Relaxed point defects in La2ZnO4 (Pnma)

Each is one defect in a periodic cell, named by the atoms that it adds and removes. Nearby atoms may have rearranged, and its site needn't be the most stable one. Unless it was free, the lattice is the bulk crystal's, which may come from another functional.

O in place of one Zn atom (La24O49Zn11, charge -1, atomic moments summing to 0.9 μB), loosely relaxed in r2SCAN:
84
Lattice="0 0 11.0442 11.3891 0 0 0 11.5047 0" pbc="T T T"
O 2.849 1.023 0.228
O 2.915 4.807 0.409
O 2.92 8.552 0.437
La 4.466 2.943 1.017
La 4.427 6.71 1.025
La 4.449 10.483 0.99
O 5.855 0.963 1.182
O 5.918 4.782 1.181
O 5.914 8.637 1.176
Zn 9.215 2.898 1.274
Zn 9.243 6.721 1.273
Zn 9.222 10.532 1.292
O 11.002 2.904 1.876
O 11.032 6.722 1.873
O 10.977 10.51 1.977
La 1.029 0.959 2.109
La 1.119 4.799 2.12
La 1.122 8.631 2.131
O 2.512 2.836 2.579
O 2.523 10.603 2.594
O 2.512 6.702 2.658
O 8.19 2.878 2.867
O 8.212 6.714 2.862
O 8.176 10.556 2.875
La 6.797 0.958 3.382
La 6.814 4.799 3.396
La 6.81 8.636 3.391
O 5.303 2.891 3.569
O 5.327 6.713 3.604
O 5.309 10.541 3.586
Zn 3.512 2.889 4.195
Zn 3.549 6.715 4.242
Zn 3.525 10.567 4.213
O 0.175 0.969 4.291
O 0.214 4.815 4.311
O 0.227 8.625 4.327
La 10.125 2.878 4.49
La 10.124 6.726 4.488
La 10.119 10.558 4.5
O 8.574 0.971 5.103
O 8.589 4.809 5.098
O 8.585 8.627 5.102
O 2.792 2.973 5.884
O 2.816 6.729 5.931
O 2.788 10.49 5.896
La 1.293 4.81 6.548
La 1.297 8.643 6.556
La 1.309 0.986 6.694
O 11.165 2.95 6.657
O 11.184 6.726 6.685
O 11.182 10.513 6.677
Zn 7.842 0.966 6.798
Zn 7.849 4.819 6.794
Zn 7.851 8.639 6.802
O 6.078 0.973 7.445
O 6.074 4.822 7.423
O 6.076 8.635 7.431
La 4.529 2.852 7.663
La 4.586 6.73 7.666
La 4.521 10.608 7.679
O 3.261 0.986 7.966
O 3.176 4.828 8.177
O 3.176 8.632 8.191
O 8.828 0.972 8.405
O 8.878 4.829 8.381
O 8.889 8.643 8.385
O 0.252 0.999 8.856
La 10.311 2.861 8.877
La 10.286 6.734 8.902
La 10.335 10.611 8.901
O 0.371 4.826 9.158
O 0.379 8.64 9.173
Zn 2.15 4.806 9.767
Zn 2.158 8.678 9.791
O 5.512 2.896 9.879
O 5.51 6.723 9.87
O 5.516 10.548 9.88
La 6.989 0.965 9.992
La 6.996 4.806 9.97
La 7.006 8.645 9.971
O 8.493 2.889 10.624
O 8.502 6.727 10.627
O 8.512 10.563 10.64
O 2.125 11.439 10.919

La in place of one O atom (La25O47Zn12, charge +1), loosely relaxed in r2SCAN:
84
Lattice="0 0 11.0442 11.3891 0 0 0 11.5047 0" pbc="T T T"
O 2.971 4.889 0.435
O 3.016 8.702 0.409
La 4.388 6.695 1.023
La 4.426 3.082 1.125
O 5.575 0.91 1.16
O 5.946 4.79 1.166
O 6.063 8.564 1.236
Zn 9.239 2.865 1.271
Zn 9.233 6.719 1.277
La 4.637 10.294 1.324
Zn 9.226 10.56 1.355
O 11.043 6.749 1.807
O 10.94 2.912 2.066
La 1.111 4.812 2.05
La 1.102 8.648 2.104
O 10.936 10.524 2.139
La 1.011 0.961 2.352
O 2.573 10.645 2.532
O 2.525 2.833 2.594
O 2.502 6.766 2.653
O 8.123 2.838 2.826
O 8.267 6.685 2.897
O 8.101 10.548 2.897
La 6.791 0.978 3.42
La 6.845 4.803 3.41
La 6.894 8.535 3.511
O 5.319 6.679 3.609
O 5.297 2.928 3.661
O 5.313 10.439 3.757
Zn 3.488 2.885 4.221
Zn 3.53 6.715 4.247
Zn 3.459 10.563 4.184
O 0.256 4.825 4.303
O 0.268 8.635 4.328
O 0.118 0.97 4.458
La 10.092 2.933 4.502
La 10.212 6.705 4.498
La 10.082 10.528 4.561
O 8.552 0.983 5.07
O 8.587 4.817 5.118
O 8.656 8.585 5.149
O 2.786 2.892 5.918
O 2.781 10.508 5.871
O 2.845 6.722 5.966
La 1.263 0.982 6.598
La 1.32 4.826 6.617
La 1.308 8.65 6.57
O 11.149 2.969 6.651
O 11.202 6.749 6.719
O 11.176 10.512 6.731
Zn 7.922 0.961 6.796
Zn 7.859 4.876 6.805
Zn 8 8.554 6.87
La 4.79 10.414 7.223
O 6.126 0.933 7.353
O 6.181 8.5 7.407
La 4.628 2.929 7.477
O 6.113 4.799 7.519
La 4.526 6.669 7.76
O 3.37 0.794 7.911
O 3.301 8.744 8.141
O 3.231 4.723 8.212
O 8.879 0.972 8.417
O 8.876 4.9 8.4
O 8.95 8.679 8.482
O 0.336 1.032 8.774
La 10.277 2.997 8.789
O 0.415 4.859 9.043
La 10.403 6.74 8.966
La 10.395 10.599 8.974
O 0.491 8.669 9.146
Zn 2.281 8.723 9.747
O 5.219 2.542 9.824
Zn 2.141 3.989 9.781
O 5.391 10.62 9.762
O 5.554 6.732 9.905
La 3.648 0.665 9.983
La 7.109 0.951 9.98
La 7.028 4.851 9.993
La 7.031 8.621 9.982
Zn 1.129 1.673 10.44
O 8.446 2.902 10.633
O 8.477 6.702 10.631
O 8.477 10.582 10.701

La in place of one O atom (La25O47Zn12, charge +3), loosely relaxed in r2SCAN:
84
Lattice="0 0 11.0442 11.3891 0 0 0 11.5047 0" pbc="T T T"
O 2.976 1.247 0.011
O 2.967 4.775 0.401
O 2.897 8.64 0.366
La 4.327 10.607 0.888
La 4.365 6.767 1.033
O 5.862 8.76 1.059
La 4.489 2.979 1.331
O 5.934 4.825 1.345
Zn 9.261 6.755 1.344
Zn 9.235 10.442 1.319
O 5.839 0.966 1.379
Zn 9.136 2.943 1.476
La 0.916 0.985 1.854
O 10.927 2.939 2.041
O 11.038 6.735 1.959
O 10.987 10.47 1.958
La 1.095 4.824 2.126
La 1.158 8.643 2.142
O 2.409 2.769 2.51
O 2.522 10.745 2.514
O 2.502 6.698 2.673
O 8.202 6.742 2.902
O 8.16 10.632 2.871
O 8.045 2.912 3.007
La 6.767 8.683 3.335
O 5.262 6.836 3.516
La 6.752 0.921 3.582
La 6.824 4.973 3.593
O 5.314 10.513 3.853
O 5.105 2.973 4
O 0.179 0.918 4.224
Zn 3.144 2.637 4.158
Zn 3.453 10.626 4.162
Zn 3.534 6.674 4.276
O 0.309 4.727 4.379
O 0.274 8.646 4.381
La 10.067 2.877 4.504
La 10.194 6.714 4.484
La 10.047 10.49 4.471
O 8.776 4.836 5.101
O 8.574 8.616 5.079
O 8.554 0.937 5.217
O 2.834 10.58 5.935
O 2.766 2.625 5.966
O 2.87 6.503 6.005
La 1.15 0.828 6.27
La 5 3.24 6.389
O 6.162 5.168 6.445
La 1.275 4.684 6.581
La 1.297 8.561 6.599
O 11.228 6.634 6.721
O 11.146 10.521 6.714
O 11.19 2.73 6.759
Zn 8.047 4.976 6.812
Zn 7.926 8.519 6.794
Zn 7.756 0.99 6.907
O 5.81 1.184 7.081
La 4.705 10.337 7.428
O 6.152 8.567 7.516
La 4.618 6.638 7.716
O 3.322 8.561 8.1
O 3.523 4.264 8.19
O 8.922 8.513 8.403
O 8.756 0.912 8.49
O 8.803 4.747 8.479
La 10.398 6.666 8.941
La 10.261 10.446 8.919
La 10.304 2.796 8.992
O 0.542 4.696 9.043
O 0.433 8.542 9.028
La 3.987 1.819 9.141
Zn 2.222 9.137 9.65
O 5.266 11.185 9.627
Zn 2.323 4.651 9.705
Zn 1.719 0.04 9.82
O 5.602 6.597 9.867
O 0.05 0.92 9.962
La 7.065 8.509 10.009
O 5.636 2.805 10.097
La 7.094 4.778 10.284
La 7.217 0.922 10.391
O 8.55 6.728 10.68
O 8.487 10.388 10.672
O 8.584 2.889 10.759

La in place of one O atom (La25O47Zn12, charge +5), loosely relaxed in r2SCAN:
84
Lattice="0 0 11.0442 11.3891 0 0 0 11.5047 0" pbc="T T T"
O 2.971 4.794 0.473
O 2.973 8.628 0.474
La 4.404 6.706 1.096
O 5.74 0.96 1.191
La 4.617 3.085 1.209
O 6.032 4.85 1.214
O 6.029 8.57 1.213
La 4.622 10.341 1.211
Zn 9.064 2.93 1.3
Zn 9.244 6.712 1.331
Zn 9.063 10.493 1.3
La 0.759 0.96 1.8
O 10.873 2.982 1.841
O 10.872 10.442 1.841
O 11.038 6.71 1.957
La 1.102 4.8 2.148
La 1.097 8.62 2.148
O 2.488 2.629 2.409
O 2.487 10.791 2.409
O 2.495 6.713 2.709
O 8.146 2.852 2.944
O 8.146 10.569 2.944
O 8.271 6.711 2.955
La 6.761 0.959 3.473
La 6.861 4.864 3.51
La 6.862 8.557 3.507
O 5.329 2.968 3.598
O 5.329 10.454 3.598
O 5.311 6.712 3.67
O 0.016 0.956 4.029
Zn 3.486 2.946 3.991
Zn 3.486 10.475 3.99
Zn 3.519 6.711 4.312
La 10.008 2.886 4.428
O 0.234 4.676 4.412
O 0.237 8.748 4.413
La 10.006 10.531 4.43
La 10.203 6.713 4.563
O 8.573 0.958 5.165
O 8.658 4.785 5.186
O 8.655 8.636 5.188
La 1.631 0.961 5.659
O 2.939 2.966 5.75
O 2.939 10.455 5.749
O 2.814 6.711 6.028
La 1.339 4.744 6.639
La 1.338 8.674 6.642
O 11.264 6.71 6.763
Zn 8.007 0.96 6.929
Zn 7.958 4.773 6.89
Zn 7.963 8.649 6.894
O 0.271 2.475 7.134
O 0.274 10.947 7.13
La 4.688 2.95 7.433
La 4.69 10.478 7.432
O 6.167 0.961 7.503
O 6.183 4.777 7.555
O 6.185 8.648 7.554
La 4.606 6.71 7.695
O 2.955 0.959 7.951
O 3.271 4.726 8.162
O 3.274 8.699 8.163
Zn 0.91 0.959 8.264
O 9.025 0.958 8.538
O 9.005 4.746 8.477
O 9.008 8.678 8.481
La 10.432 6.708 8.974
La 10.306 2.948 9.169
O 0.467 4.787 9.236
O 0.468 8.631 9.237
La 10.316 10.478 9.173
O 4.915 2.53 9.832
Zn 2.286 4.763 9.792
Zn 2.287 8.659 9.793
O 4.921 10.889 9.833
O 5.515 6.713 9.9
La 6.949 0.963 9.985
La 7.044 4.887 10.016
La 7.043 8.536 10.017
La 3.239 0.956 10.075
O 0.708 0.959 10.169
O 8.293 2.878 10.662
O 8.51 6.712 10.652
O 8.294 10.546 10.661

La in place of one O atom (La25O47Zn12, charge -1), loosely relaxed in r2SCAN:
84
Lattice="0 0 11.0442 11.3891 0 0 0 11.5047 0" pbc="T T T"
O 2.878 8.743 0.324
O 2.93 0.968 0.43
O 2.881 4.719 0.351
La 4.298 6.713 0.919
O 5.737 0.905 0.987
La 4.312 2.989 1.24
O 5.833 4.804 1.247
O 5.826 8.605 1.29
La 4.315 10.397 1.306
Zn 9.204 6.69 1.43
Zn 9.3 2.205 1.46
Zn 9.294 11.216 1.462
O 10.994 6.706 1.992
O 11.005 10.472 2.047
La 0.991 0.962 2.076
O 11.005 2.954 2.053
La 1.068 4.789 2.095
La 1.055 8.63 2.071
O 2.489 6.725 2.566
O 2.453 2.858 2.699
O 2.437 10.563 2.698
O 8.136 2.978 2.919
O 8.129 10.418 2.922
O 8.139 6.705 2.97
La 6.901 0.945 3.292
La 6.754 4.804 3.547
O 5.225 6.683 3.525
O 5.243 2.806 3.627
La 6.752 8.583 3.605
O 5.237 10.59 3.682
Zn 3.473 6.695 4.197
Zn 3.468 2.76 4.28
Zn 3.443 10.666 4.273
O 0.188 0.955 4.351
O 0.266 4.796 4.367
O 0.273 8.623 4.354
La 10.083 2.923 4.461
La 10.168 6.713 4.503
La 10.081 10.485 4.454
O 8.445 0.951 5.142
O 8.681 4.829 5.119
O 8.705 8.583 5.132
O 2.776 6.688 5.908
O 2.793 2.747 5.998
O 2.781 10.664 5.988
La 1.116 0.952 6.521
O 6.017 8.459 6.527
La 1.288 4.803 6.598
La 1.289 8.618 6.594
O 11.145 2.891 6.689
O 6.004 4.876 6.682
O 11.191 6.714 6.746
O 11.145 10.538 6.686
Zn 7.629 0.954 6.823
Zn 7.903 4.91 6.799
Zn 7.905 8.491 6.81
La 4.76 10.225 7.212
O 5.747 0.936 7.303
La 4.723 3.14 7.33
La 4.593 6.696 7.637
O 3.295 4.801 8.118
O 3.322 8.603 8.056
O 8.722 0.98 8.36
O 8.77 4.899 8.433
O 8.765 8.554 8.443
La 10.277 2.982 8.899
La 10.313 10.481 8.917
O 0.436 4.82 9.044
La 10.406 6.729 8.972
O 0.466 8.661 9.039
O 0.003 0.983 9.277
Zn 1.821 1.424 9.625
Zn 2.231 3.988 9.636
Zn 2.306 9.496 9.575
O 5.677 10.412 9.594
O 5.618 2.898 9.677
La 4.562 0.844 9.764
O 5.68 6.713 9.808
La 7.106 4.794 10.256
La 7.142 8.618 10.312
La 7.59 0.974 10.372
O 8.665 3.01 10.745
O 8.62 6.69 10.731
O 8.679 10.432 10.743

La in place of one O atom (La25O47Zn12, charge -3), loosely relaxed in r2SCAN:
84
Lattice="0 0 11.0442 11.3891 0 0 0 11.5047 0" pbc="T T T"
O 2.872 4.624 0.32
O 2.895 8.739 0.3
O 2.897 0.985 0.454
La 4.333 6.716 0.909
O 5.768 1.02 0.993
O 5.864 8.605 1.142
La 4.378 10.434 1.168
La 4.326 2.982 1.312
O 5.812 4.802 1.316
Zn 9.223 6.734 1.363
Zn 9.246 11.21 1.409
Zn 9.237 2.198 1.462
La 0.899 0.946 1.887
O 11.009 6.723 1.936
O 10.953 2.975 2.046
O 10.956 10.419 2.006
La 1.05 4.78 2.079
La 1.087 8.641 2.059
O 2.504 6.7 2.563
O 2.461 10.562 2.596
O 2.419 2.845 2.663
O 8.171 6.658 2.918
O 8.163 10.437 2.937
O 8.104 3.025 2.953
La 6.956 0.97 3.319
La 6.846 8.593 3.423
O 5.243 6.783 3.559
O 5.275 10.55 3.585
O 5.243 2.823 3.719
La 6.764 4.841 3.656
Zn 3.426 2.808 4.227
Zn 3.474 6.733 4.206
Zn 3.476 10.575 4.17
O 0.25 0.926 4.268
O 0.299 4.808 4.361
O 0.289 8.629 4.356
La 10.102 10.481 4.448
La 10.095 2.9 4.475
La 10.153 6.723 4.527
O 8.613 1.037 5.071
O 8.659 8.514 5.122
O 8.747 4.83 5.156
O 2.766 2.891 5.928
O 2.799 6.722 5.929
O 2.815 10.503 5.882
La 1.311 0.939 6.321
O 6.048 5.042 6.423
La 1.274 4.78 6.621
La 1.297 8.636 6.617
O 11.244 2.785 6.723
O 11.218 6.71 6.738
O 11.226 10.633 6.731
Zn 8.112 0.164 6.766
Zn 7.912 4.984 6.829
Zn 7.946 9.226 6.827
La 4.79 3.245 7.145
La 4.824 10.217 7.245
O 4.754 0.983 7.415
O 6.225 8.364 7.436
La 4.564 6.703 7.716
O 3.301 4.722 8.115
O 3.292 8.649 8.109
O 8.849 1.079 8.332
O 8.972 8.571 8.421
O 8.772 4.844 8.46
La 10.372 6.736 8.948
La 10.351 2.885 8.98
O 0.438 4.786 9.048
La 10.368 10.485 9
O 0.473 8.631 9.081
O 5.722 2.957 9.488
Zn 2.187 3.849 9.599
Zn 2.224 9.563 9.596
O 5.55 10.598 9.641
Zn 1.576 0.924 9.67
La 4.385 1.083 9.696
O 5.603 6.602 9.862
La 7.072 8.604 9.944
O 11.125 0.942 10.255
La 7.552 0.952 10.281
La 7.136 4.77 10.317
O 8.563 6.744 10.689
O 8.577 10.408 10.692
O 8.644 2.995 10.76

La in place of one O atom (La25O47Zn12, charge +2, atomic moments summing to 0.4 μB), loosely relaxed in r2SCAN:
84
Lattice="0 0 11.0442 11.3891 0 0 0 11.5047 0" pbc="T T T"
O 2.871 8.571 0.299
O 2.967 4.778 0.403
La 4.213 10.58 0.646
La 4.364 6.774 1.019
O 5.826 8.8 1.084
La 4.48 2.928 1.271
O 5.95 4.814 1.315
Zn 9.259 6.765 1.332
O 5.78 0.857 1.43
Zn 9.227 10.433 1.357
Zn 9.128 2.929 1.471
La 0.851 0.967 1.766
O 11.039 6.729 1.946
O 10.913 2.96 2.045
O 10.964 10.418 2.038
La 1.097 4.804 2.124
La 1.176 8.638 2.134
O 2.391 2.731 2.46
O 2.638 10.698 2.487
O 2.501 6.695 2.682
O 8.187 6.771 2.885
O 8.112 10.633 2.89
O 8.025 2.861 2.996
La 6.753 8.682 3.374
La 6.828 4.956 3.527
O 5.262 6.822 3.523
La 6.721 0.916 3.646
O 5.097 2.995 3.956
Zn 3.133 2.638 4.108
Zn 3.55 10.599 4.112
O 0.121 0.92 4.197
Zn 3.53 6.667 4.284
O 0.315 4.721 4.383
O 0.27 8.622 4.384
La 10.057 2.86 4.506
La 10.188 6.698 4.483
O 5.424 10.447 4.518
La 10.046 10.494 4.482
O 8.739 4.827 5.082
O 8.583 8.589 5.083
O 8.539 0.946 5.232
O 2.758 2.666 5.917
O 2.782 10.576 5.864
O 2.871 6.497 6.014
La 1.177 0.828 6.251
La 4.982 3.343 6.328
O 6.167 5.23 6.537
La 1.261 4.667 6.599
La 1.303 8.584 6.605
O 11.209 6.617 6.714
O 11.132 10.53 6.734
O 11.163 2.731 6.756
Zn 8.061 4.966 6.815
Zn 7.976 8.515 6.814
Zn 7.77 1.031 6.941
O 5.821 1.284 6.993
La 4.808 10.344 7.124
O 6.191 8.547 7.52
La 4.583 6.704 7.756
O 3.339 8.686 8.045
O 3.558 4.286 8.171
O 8.943 8.537 8.438
O 8.769 0.9 8.521
O 8.839 4.71 8.474
La 10.413 6.643 8.939
La 4.059 1.74 9.024
O 0.439 8.515 8.994
La 10.313 10.439 8.984
La 10.375 2.745 9.052
O 0.558 4.686 9.07
O 5.333 11.194 9.509
Zn 2.164 9.304 9.609
Zn 1.607 0.277 9.734
Zn 2.365 4.598 9.692
O 5.593 6.614 9.88
La 7.058 8.514 10.013
O 5.661 2.776 10.122
La 7.079 4.76 10.246
La 7.238 0.907 10.445
O 11.268 0.918 10.434
O 8.542 6.718 10.67
O 8.492 10.357 10.705
O 8.579 2.901 10.755
O 3.048 1.274 10.986

La in place of one O atom (La25O47Zn12, charge +4, atomic moments summing to 0.6 μB), loosely relaxed in r2SCAN:
84
Lattice="0 0 11.0442 11.3891 0 0 0 11.5047 0" pbc="T T T"
O 2.891 8.568 0.35
O 2.968 4.734 0.409
La 4.289 10.567 0.75
La 4.385 6.737 1.06
O 5.838 8.788 1.098
La 4.483 2.947 1.326
O 5.942 4.783 1.321
Zn 9.251 6.753 1.336
Zn 9.201 10.455 1.341
O 5.766 0.876 1.415
Zn 9.153 2.882 1.457
O 11.034 6.728 1.935
O 10.982 10.5 1.946
O 10.952 2.865 2.009
La 0.981 0.942 2.145
La 1.087 4.803 2.109
La 1.148 8.613 2.143
O 2.447 2.774 2.58
O 2.672 10.665 2.588
O 2.49 6.683 2.669
O 8.181 6.774 2.888
O 8.107 10.614 2.887
O 8.035 2.873 2.976
La 6.747 8.67 3.407
La 6.83 4.956 3.549
O 5.255 6.808 3.504
La 6.741 0.923 3.629
O 5.13 2.986 4.031
Zn 3.185 2.63 4.234
Zn 3.544 10.62 4.24
O 0.145 0.916 4.305
Zn 3.525 6.675 4.27
O 0.265 8.642 4.344
O 0.298 4.74 4.35
La 10.044 2.893 4.502
La 10.186 6.712 4.469
La 10.025 10.485 4.488
O 5.43 10.47 4.579
O 8.739 4.845 5.077
O 8.574 8.589 5.086
O 8.538 0.956 5.225
O 2.769 2.618 6.036
O 2.875 6.562 6.008
O 2.767 10.671 5.992
La 1.07 0.87 6.44
La 5.011 3.346 6.419
O 6.165 5.271 6.545
La 1.312 8.591 6.544
La 1.281 4.721 6.55
O 11.1 2.852 6.699
O 11.225 6.646 6.711
O 11.083 10.459 6.661
Zn 8.053 5.026 6.802
Zn 7.925 8.477 6.796
Zn 7.753 1.058 6.915
O 5.821 1.293 7.128
La 4.847 10.385 7.141
O 6.185 8.562 7.569
La 4.595 6.713 7.762
O 3.324 8.714 8.083
O 3.544 4.33 8.19
O 8.934 8.494 8.404
O 8.752 0.923 8.499
O 8.828 4.745 8.46
La 10.22 10.431 8.823
O 0.491 0.911 8.91
La 10.303 2.844 8.898
La 10.41 6.658 8.933
O 0.555 4.706 9.031
O 0.435 8.583 8.981
La 3.948 1.802 9.069
O 5.123 11.271 9.53
Zn 2.343 4.66 9.7
Zn 2.203 8.928 9.663
O 5.604 6.602 9.904
La 7.085 8.479 10.032
Zn 1.633 0.013 10.082
O 5.567 2.772 10.102
La 7.077 4.751 10.253
La 7.173 0.913 10.362
O 8.584 2.84 10.735
O 8.543 6.692 10.668
O 8.491 10.415 10.668
O 2.884 1.158 11.032

La in place of one O atom (La25O47Zn12, charge -2, atomic moments summing to 0.5 μB), loosely relaxed in r2SCAN:
84
Lattice="0 0 11.0442 11.3891 0 0 0 11.5047 0" pbc="T T T"
O 2.826 1.082 0.304
O 2.926 8.645 0.348
O 2.918 4.718 0.399
O 5.726 1.056 0.986
La 4.382 6.747 1.007
O 5.882 8.652 1.142
La 4.375 10.46 1.11
La 4.361 2.98 1.349
O 5.836 4.78 1.329
Zn 9.217 6.748 1.364
Zn 9.237 11.212 1.406
Zn 9.22 2.202 1.457
La 0.859 0.964 1.845
O 10.933 2.995 2.04
O 10.998 6.729 1.956
O 10.943 10.416 2.009
La 1.036 4.797 2.135
La 1.09 8.646 2.081
O 2.461 10.618 2.543
O 2.408 2.825 2.629
O 2.49 6.702 2.614
O 8.162 6.679 2.919
O 8.161 10.456 2.947
O 8.094 3.013 2.954
La 6.944 0.965 3.345
La 6.84 8.62 3.434
O 5.235 6.794 3.539
O 5.264 10.569 3.546
La 6.781 4.853 3.657
O 5.225 2.838 3.759
Zn 3.463 10.587 4.133
Zn 3.383 2.778 4.202
Zn 3.481 6.721 4.236
O 0.218 0.929 4.256
O 0.305 4.791 4.377
O 0.29 8.634 4.368
La 10.097 10.48 4.445
La 10.076 2.888 4.473
La 10.142 6.735 4.525
O 8.59 1.054 5.097
O 8.763 4.831 5.145
O 8.654 8.519 5.127
O 2.77 2.874 5.923
O 2.826 10.481 5.862
O 2.814 6.682 5.959
La 1.296 0.913 6.285
O 6.092 5.069 6.395
La 1.268 4.759 6.584
La 1.296 8.606 6.62
O 11.214 6.677 6.731
O 11.235 10.609 6.744
Zn 8.105 0.162 6.775
O 11.265 2.773 6.752
Zn 7.954 4.981 6.826
Zn 7.93 9.234 6.823
La 4.857 3.24 7.013
O 4.844 1.001 7.347
La 4.805 10.218 7.264
O 6.209 8.38 7.425
La 4.606 6.703 7.708
O 3.337 4.672 8.112
O 3.291 8.615 8.13
O 8.88 1.043 8.362
O 8.944 8.549 8.417
O 8.792 4.809 8.461
La 10.331 6.718 8.932
La 10.357 2.827 9
La 10.321 10.444 8.984
O 0.472 4.765 9.093
O 0.448 8.55 9.069
O 5.706 3.005 9.428
La 4.343 1.184 9.601
Zn 1.614 0.335 9.742
Zn 2.273 4.59 9.702
Zn 2.213 9.37 9.661
O 5.503 10.671 9.665
O 5.595 6.607 9.875
La 7.051 8.608 9.958
O 11.243 0.929 10.231
La 7.503 0.936 10.277
La 7.137 4.767 10.316
O 8.634 2.968 10.74
O 8.546 6.751 10.69
O 8.556 10.41 10.687

La in place of one Zn atom (La25O48Zn11, charge +1), loosely relaxed in r2SCAN:
84
Lattice="0 0 11.0442 11.3891 0 0 0 11.5047 0" pbc="T T T"
O 2.87 4.664 0.34
O 2.901 8.594 0.425
O 2.935 0.933 0.519
La 4.42 6.706 1.046
La 4.406 10.533 1.059
O 5.931 0.953 1.204
Zn 9.244 2.841 1.235
La 4.527 2.874 1.185
O 5.924 4.788 1.186
O 5.891 8.597 1.191
Zn 9.23 6.697 1.272
Zn 9.239 10.528 1.287
O 11.05 2.795 1.8
O 11.01 6.679 1.893
O 11.01 10.51 1.942
La 1.1 4.754 2.106
La 1.112 8.584 2.142
La 1.138 0.886 2.224
O 2.517 6.645 2.631
O 2.525 2.873 2.656
O 2.514 10.469 2.692
O 8.226 2.861 2.842
O 8.22 6.71 2.877
O 8.208 10.515 2.882
La 6.838 0.924 3.406
La 6.854 4.806 3.395
La 6.807 8.611 3.401
O 5.319 6.685 3.608
O 5.323 10.536 3.619
O 5.344 2.881 3.661
Zn 3.54 2.886 4.239
Zn 3.538 6.672 4.231
O 0.202 4.762 4.314
Zn 3.56 10.505 4.274
O 0.198 0.924 4.362
O 0.206 8.594 4.355
La 10.107 2.856 4.47
La 10.118 6.692 4.487
La 10.093 10.495 4.503
O 8.61 0.936 5.107
O 8.613 4.77 5.1
O 8.584 8.599 5.136
O 2.806 2.879 5.922
O 2.801 6.692 5.927
O 2.791 10.525 5.953
La 1.264 0.922 6.513
La 1.281 4.77 6.514
La 1.268 8.605 6.566
O 11.172 2.869 6.663
O 11.189 6.674 6.723
O 11.181 10.529 6.723
Zn 7.852 0.885 6.784
Zn 7.855 4.859 6.772
Zn 7.849 8.626 6.831
O 6.069 0.926 7.383
O 6.078 4.843 7.38
La 4.712 2.899 7.459
O 6.066 8.643 7.46
La 4.578 6.732 7.645
La 4.55 10.55 7.695
O 3.2 1.056 8.111
O 3.183 4.722 8.175
O 3.17 8.608 8.184
O 8.837 0.916 8.394
O 8.833 4.845 8.383
O 8.894 8.629 8.415
La 10.128 2.889 8.802
La 10.271 6.709 8.927
La 10.293 10.552 8.936
O 0.353 1.067 9.095
O 0.395 4.697 9.184
O 0.375 8.608 9.161
Zn 2.165 5.115 9.725
La 2.228 2.044 9.815
O 5.351 2.838 9.823
Zn 2.153 8.618 9.784
O 5.456 6.7 9.865
O 5.47 10.538 9.886
La 6.93 0.943 10.016
La 6.925 4.794 10.003
La 6.978 8.624 10.028
O 8.426 2.881 10.611
O 8.468 6.687 10.634
O 8.491 10.548 10.643

Zn in place of one O atom (La24O47Zn13, charge +2), relaxed in r2SCAN:
84
Lattice="0 0 11.0442 11.3891 0 0 0 11.5047 0" pbc="T T T"
O 2.943 4.794 0.429
O 2.945 8.627 0.429
La 4.411 6.708 1.044
O 5.82 0.96 1.243
La 4.494 2.987 1.163
O 5.946 4.784 1.17
O 5.944 8.635 1.17
La 4.495 10.438 1.163
Zn 9.185 2.921 1.326
Zn 9.225 6.711 1.273
Zn 9.186 10.501 1.327
O 11.025 6.71 1.836
O 10.961 2.897 1.954
O 10.963 10.529 1.953
La 1.101 4.799 2.116
La 1.099 8.623 2.112
La 0.97 0.961 2.21
O 2.512 2.769 2.553
O 2.499 6.711 2.649
O 2.51 10.654 2.552
O 8.152 2.867 2.905
O 8.228 6.71 2.881
O 8.152 10.553 2.905
La 6.832 4.82 3.43
La 6.832 8.602 3.431
La 6.778 0.956 3.463
O 5.281 2.927 3.644
O 5.307 6.711 3.58
O 5.279 10.494 3.641
Zn 3.468 2.836 4.19
Zn 3.533 6.711 4.24
Zn 3.467 10.586 4.19
O 0.224 4.797 4.33
O 0.225 8.628 4.328
O 0.19 0.958 4.352
La 10.087 2.894 4.519
La 10.139 6.714 4.502
La 10.085 10.527 4.519
O 8.602 0.959 5.116
O 8.598 4.813 5.135
O 8.596 8.61 5.136
O 2.78 2.858 5.897
O 2.821 6.711 5.944
O 2.78 10.563 5.896
La 1.265 0.96 6.583
La 1.295 4.795 6.554
La 1.29 8.625 6.553
O 11.176 2.888 6.707
O 11.198 6.709 6.732
O 11.177 10.535 6.706
Zn 7.862 0.959 6.806
Zn 7.889 4.832 6.835
Zn 7.888 8.591 6.836
O 6.049 0.96 7.295
La 4.62 2.904 7.479
O 6.116 4.796 7.498
O 6.115 8.628 7.5
La 4.62 10.521 7.478
La 4.574 6.71 7.676
O 3.209 0.959 8.163
O 3.229 4.755 8.153
O 3.229 8.668 8.152
O 8.868 0.959 8.414
O 8.902 4.826 8.433
O 8.901 8.597 8.433
La 10.291 2.914 8.894
La 10.29 10.505 8.895
La 10.341 6.713 8.958
O 0.322 0.956 9.072
O 0.43 4.773 9.15
O 0.432 8.65 9.151
Zn 2.225 4.722 9.763
Zn 2.227 8.7 9.764
Zn 1.937 0.957 9.941
Zn 4.205 0.959 9.911
O 5.338 2.612 9.854
O 5.508 6.712 9.877
O 5.336 10.81 9.854
La 6.99 4.819 9.993
La 6.992 8.604 9.994
La 7.164 0.957 10.103
O 8.444 6.711 10.631
O 8.481 2.91 10.657
O 8.482 10.512 10.658
